Relaxed point defects in Cd13In2Se16 (I-42m)

Each is one defect in a periodic cell, named by the atoms that it adds and removes. Nearby atoms may have rearranged, and its site needn't be the most stable one. Unless it was free, the lattice is the bulk crystal's, which may come from another functional.

One interstitial Cu atom (Cd26CuIn4Se32), relaxed in r2SCAN+rVV10 with the lattice free:
63
Lattice="0 0 12.0991 -12.1299 0 0 0 -12.1299 0" pbc="T T T"
Cd -9.076 -9.056 0.095
Cd -3.099 -3.079 0.095
Se -7.482 -7.462 1.394
Se -4.694 -4.674 1.394
Se -10.626 -10.606 1.531
Se -4.558 -10.624 1.511
Se -1.531 -7.597 1.511
Se -10.645 -4.538 1.511
Se -7.618 -1.511 1.511
Se -1.55 -1.529 1.531
Cd -6.129 -9.032 2.978
Cd -9.052 -6.109 2.978
Cd -3.123 -6.026 2.978
Cd -6.046 -3.103 2.978
Cd -2.931 -12.04 3.115
Cd -0.115 -9.225 3.115
Cd -12.061 -2.91 3.115
Cd -9.245 -0.095 3.115
Se -7.608 -10.616 4.54
Se -10.636 -7.587 4.54
Se -4.556 -7.599 4.533
Se -7.619 -4.536 4.533
Se -1.54 -4.548 4.54
Se -4.568 -1.519 4.54
Se -1.345 -10.81 4.728
Se -10.831 -1.325 4.728
Cd -2.962 -9.193 5.896
Cd -9.214 -2.942 5.896
Cd -6.088 -6.068 6.045
In -0.023 -6.068 6.045
In -6.088 -0.003 6.045
Cd -9.214 -9.193 6.195
Cd -2.962 -2.942 6.195
Se -10.831 -10.81 7.362
Se -1.345 -1.325 7.362
Se -4.568 -10.616 7.55
Se -7.619 -7.599 7.557
Se -1.54 -7.587 7.55
Se -10.636 -4.548 7.55
Se -4.556 -4.536 7.557
Se -7.608 -1.519 7.55
Cd -9.245 -12.04 8.975
Cd -12.061 -9.225 8.975
Cd -0.115 -2.91 8.975
Cd -2.931 -0.095 8.975
Cd -6.046 -9.032 9.112
Cd -3.123 -6.109 9.112
Cd -9.052 -6.026 9.112
Cd -6.129 -3.103 9.112
Se -7.618 -10.624 10.579
Se -1.55 -10.606 10.56
Se -10.645 -7.597 10.579
Se -1.531 -4.538 10.579
Se -10.626 -1.529 10.56
Se -4.558 -1.511 10.579
Se -4.694 -7.462 10.697
Se -7.482 -4.674 10.697
Cd -3.099 -9.056 11.995
Cd -9.076 -3.079 11.995
Cu -6.088 -6.068 12.095
In -0.023 -6.068 12.095
In -6.088 -0.003 12.095
Cd -0.023 -0.003 12.095
